Relaxed structures: amorphous SiO2/HfO2 with an oxide layer of 75% Ga and 25% Ho

Each slab has the added oxide between SiO2 below and HfO2 above. Learned potentials melted, quenched and relaxed it. DFT then relaxed only its middle, for up to 12 steps.

A slab (Ga6Hf24Ho2O108Si24), relaxed in r2SCAN:
164
Lattice="10.5 0 0 0 10.5 0 0 0 29" pbc="T T F"
O 7.371 4.934 5.409
O 4.651 5.591 5.381
O 2.756 3.813 5.617
O 6.246 7.569 5.595
O 1.428 1.684 5.656
O 9.384 2.866 5.651
O 9.777 0.232 5.92
Si 6.162 5.963 5.898
O 4.251 1.66 6.083
Si 10.389 1.69 6.224
Si 8.045 3.649 6.237
Si 3.29 5.213 6.199
O 2.093 6.323 6.212
O 6.211 10.37 6.221
Si 2.782 2.344 6.305
O 6.855 2.518 6.261
O 8.3 8.687 6.369
Si 6.706 8.83 6.541
O 0.492 8.458 6.559
Si 5.757 1.38 6.696
Si 9.676 9.382 6.804
Si 1.117 7.121 7.25
O 6.214 5.723 7.503
O 8.59 4.231 7.677
O 3.717 4.89 7.73
O 10.267 6.33 7.736
O 10.495 1.789 7.856
O 2.528 2.356 7.923
O 6.161 8.542 8.038
O 5.701 1.542 8.309
O 9.468 9.701 8.375
O 0.676 4.146 8.541
Si 9.78 4.975 8.502
Si 5.046 5.304 8.535
O 2.06 7.514 8.521
Si 1.121 2.605 8.697
Si 5.2 8.175 9.309
O 5.597 4.024 9.381
O 4.752 6.61 9.411
O 3.801 8.999 9.562
Si 5.515 2.412 9.653
Si 2.278 8.371 9.935
O 9.598 5.503 10
Si 9.801 9.708 9.955
O 0.929 9.366 10.085
O 1.399 2.245 10.237
O 4.09 2.198 10.373
O 9.216 0.661 10.51
O 6.299 8.313 10.471
O 6.687 1.788 10.568
O 8.962 8.489 10.699
O 8.595 3.398 10.864
Si 8.202 1.819 11.147
Si 2.71 2.13 11.188
Si 7.608 7.759 11.224
Si 8.812 4.95 11.28
O 7.656 6.12 11.36
O 2.47 7.625 11.392
O 2.621 0.654 11.858
O 2.659 3.167 12.423
O 4.701 9.653 12.358
O 8.153 1.626 12.706
O 9.599 4.971 12.702
O 7.2 8.271 12.702
Si 3.508 0.037 13.032
Ga 2.971 7.68 13.155
Si 5.776 8.785 13.22
O 4.842 7.553 13.799
O 2.536 9.417 13.776
O 4.061 1.188 14.067
O 6.298 9.957 14.249
Si 9.875 4.605 14.252
Ga 8.103 1.954 14.44
Hf 2.435 2.844 14.366
O 0.824 3.993 14.532
O 2.553 6.601 14.622
O 8.71 3.677 14.899
O 8.803 0.361 14.996
O 1.562 1.247 15.026
O 9.928 6.047 15.12
O 8.179 8.251 15.11
Si 7.695 9.744 15.182
O 6.528 2.15 15.41
Ga 5.241 0.741 15.598
O 3.61 3.961 15.626
Ga 1.956 10.074 15.564
Ho 4.672 6.081 15.706
Ga 1.119 6.68 15.761
O 6.802 5.764 15.869
Ga 8.365 6.695 16.025
O 3.82 9.848 16.072
O 0.952 8.512 16.196
O 6.752 10.05 16.512
Ho 7.228 3.663 16.925
O 4.655 1.669 17.232
O 1.283 5.636 17.35
O 9.073 2.534 17.489
Hf 3.694 3.354 17.609
O 8.878 5.157 17.573
O 4.508 7.267 17.614
O 8.806 7.751 17.595
O 1.748 2.834 17.693
O 5.234 4.664 17.692
O 1.735 10.461 17.652
Hf 3.584 9.178 17.931
Hf 10.493 3.802 17.987
O 9.012 10.274 17.963
Hf 0.165 9.036 18.162
Hf 7.289 9.188 18.222
O 5.36 9.762 18.505
O 2.095 8.092 18.701
O 6.911 2.269 18.846
Hf 8.78 1.364 19.191
Hf 5.352 6.073 19.175
Hf 8.68 6.347 19.223
O 6.88 7.474 19.22
Hf 5.293 1.142 19.274
Hf 1.787 1.284 19.27
Hf 1.62 6.323 19.292
O 3.648 2.42 19.449
O 0.032 2.428 19.531
O 10.365 7.535 19.505
O 3.439 5.355 19.644
O 10.49 5.024 19.684
O 7.051 5.052 19.737
O 3.373 10.385 19.712
O 0.217 10.365 19.761
O 7.223 10.449 19.812
O 1.777 1.046 21.393
O 5.272 1.045 21.387
O 8.781 1.048 21.385
O 1.778 6.295 21.389
O 5.275 6.296 21.389
O 8.778 6.299 21.387
O 1.776 3.773 21.583
O 5.273 3.774 21.578
O 8.775 3.776 21.58
O 1.778 9.022 21.581
O 5.274 9.024 21.585
O 8.777 9.028 21.581
Hf 0.025 4.893 21.873
Hf 3.524 4.894 21.874
Hf 7.024 4.893 21.872
Hf 0.029 10.144 21.874
Hf 3.525 10.142 21.878
Hf 7.026 10.141 21.872
Hf 1.775 2.309 22.975
Hf 5.274 2.308 22.968
Hf 8.775 2.307 22.968
Hf 1.776 7.558 22.972
Hf 5.275 7.557 22.973
Hf 8.777 7.56 22.969
O 0.026 1.018 23.344
O 3.526 1.019 23.347
O 7.026 1.018 23.338
O 0.026 6.27 23.341
O 3.525 6.268 23.344
O 7.027 6.268 23.341
O 0.023 3.459 23.398
O 3.525 3.46 23.4
O 7.022 3.458 23.394
O 0.026 8.711 23.399
O 3.524 8.709 23.405
O 7.026 8.709 23.398

A slab (Ga6Hf24Ho2O108Si24), relaxed in r2SCAN:
164
Lattice="10.5 0 0 0 10.5 0 0 0 29" pbc="T T F"
O 0.847 8.879 5.351
O 0.932 1.259 5.566
O 0.265 6.257 5.678
O 2.784 7.264 5.693
Si 1.23 7.497 6.121
Si 0.783 10.255 6.202
O 1.045 3.868 6.271
O 8.918 4.305 6.34
O 5.348 8.243 6.303
O 4.71 5.647 6.431
Si 4.135 7.156 6.55
Si 10.377 4.962 6.585
Si 1.398 2.364 6.695
O 9.794 10.191 6.798
O 8.168 1.87 6.921
O 2.973 2.084 6.997
O 4.761 0.127 7.087
O 6.418 3.913 7.118
O 2.071 10.156 7.22
Si 7.937 3.423 7.295
O 7.31 9.97 7.303
Si 5.804 9.42 7.371
Si 8.584 0.428 7.545
Si 3.33 0.616 7.627
Si 5.347 4.935 7.746
O 1.03 7.616 7.75
O 0.608 2.029 8.076
O 10.328 5.417 8.147
O 3.703 7.353 8.109
O 4.253 4.157 8.656
O 5.888 6.121 8.769
O 8.192 3.64 8.868
Si 0.256 6.779 8.915
O 5.713 8.797 8.875
O 9.165 0.664 9.067
O 3.46 0.611 9.234
Si 4.938 7.411 9.165
Si 10.398 1.643 9.454
O 9.548 7.612 9.588
O 1.304 6.18 10.025
Si 4.325 3.529 10.198
O 0.991 0.818 10.264
O 10.114 2.998 10.296
Si 8.799 3.939 10.324
Si 2.543 1.2 10.45
O 5.543 2.506 10.507
O 2.894 2.785 10.466
O 4.484 7.321 10.689
O 8.816 5.495 10.796
Si 9.149 7.098 11.095
O 4.421 4.751 11.295
O 7.952 3.252 11.569
Si 1.177 6.022 11.643
Si 4.125 6.236 11.825
O 8.075 8.042 11.812
O 7.263 0.052 11.875
O 2.728 0.538 11.896
Ga 6.363 1.615 11.886
O 0.017 7.13 11.954
O 0.843 4.564 12.249
O 2.598 6.445 12.31
O 4.115 9.139 12.84
Si 7.666 9.3 12.807
O 4.894 1.277 13.025
Si 3.713 0.18 13.076
Si 7.886 3.66 13.158
O 4.993 6.641 13.159
O 7.208 5.064 13.417
O 6.966 2.402 13.654
Si 4.991 8.157 13.793
O 6.471 8.734 13.758
O 8.764 9.681 13.948
O 9.264 3.391 14.034
Ga 0.316 4.425 13.985
O 1.357 8.651 14.202
O 10.347 6.151 14.261
O 3.268 0.369 14.653
Ga 6.107 5.287 14.849
O 4.375 4.488 14.925
Si 0.617 7.385 14.856
Ho 5.089 2.158 15.043
O 4.257 8.121 15.23
Ga 2.737 9.176 15.32
O 1.392 4.008 15.44
Ga 2.829 5.191 15.586
Ho 8.426 1.991 15.665
Ga 8.926 9.326 15.716
O 6.564 0.776 15.819
O 6.645 6.732 15.802
O 6.688 3.748 15.923
O 1.84 6.812 15.871
O 10.1 7.934 16.042
O 9.829 0.355 16.233
O 2.138 9.351 17.083
O 7.678 9.146 17.214
O 2.838 5.041 17.417
O 2.15 2.064 17.542
O 4.9 2.092 17.509
O 10.071 2.503 17.461
Hf 6.212 7.472 17.51
O 5.047 9.181 17.627
Hf 0.817 0.502 17.716
O 7.505 2.076 17.747
O 0.013 5.633 17.704
Hf 0.931 7.513 17.736
Hf 6.319 0.345 17.792
Hf 1.157 3.844 17.83
O 5.377 5.604 17.805
Hf 6.2 3.725 17.886
O 10.399 9.182 18.185
O 7.787 7.153 18.823
O 2.547 7.357 18.939
Hf 3.525 2.041 19.124
O 7.783 4.14 19.052
Hf 3.79 5.58 19.123
Hf 3.662 9.135 19.108
Hf 8.943 2.201 19.158
Hf 9.143 5.612 19.194
Hf 8.747 8.978 19.166
O 7.767 0.217 19.304
O 2.461 0.254 19.26
O 2.443 3.82 19.449
O 10.349 0.752 19.515
O 5.009 0.415 19.559
O 4.984 3.784 19.589
O 10.291 3.862 19.618
O 5.003 7.411 19.582
O 10.262 7.308 19.656
O 9.114 2.135 21.249
O 3.867 2.137 21.252
O 3.862 5.629 21.255
O 9.111 5.629 21.256
O 3.865 9.128 21.256
O 9.114 9.126 21.254
O 1.14 2.131 21.449
O 6.391 2.13 21.444
O 6.389 9.129 21.449
O 1.137 5.63 21.458
O 6.388 5.629 21.452
O 1.139 9.128 21.452
Hf 0.028 0.38 21.736
Hf 5.277 0.38 21.738
Hf 0.024 3.88 21.741
Hf 5.274 3.879 21.737
Hf 0.025 7.379 21.744
Hf 5.274 7.377 21.738
Hf 2.612 2.131 22.836
Hf 7.862 2.131 22.833
Hf 2.611 5.628 22.841
Hf 7.86 5.628 22.839
Hf 2.61 9.128 22.84
Hf 7.86 9.128 22.837
O 3.905 0.382 23.208
O 9.153 0.382 23.203
O 3.903 3.879 23.211
O 9.153 3.878 23.213
O 3.902 7.379 23.209
O 9.152 7.379 23.215
O 1.465 0.381 23.262
O 6.714 0.381 23.262
O 1.462 3.878 23.268
O 6.712 3.878 23.262
O 1.462 7.382 23.272
O 6.712 7.38 23.265
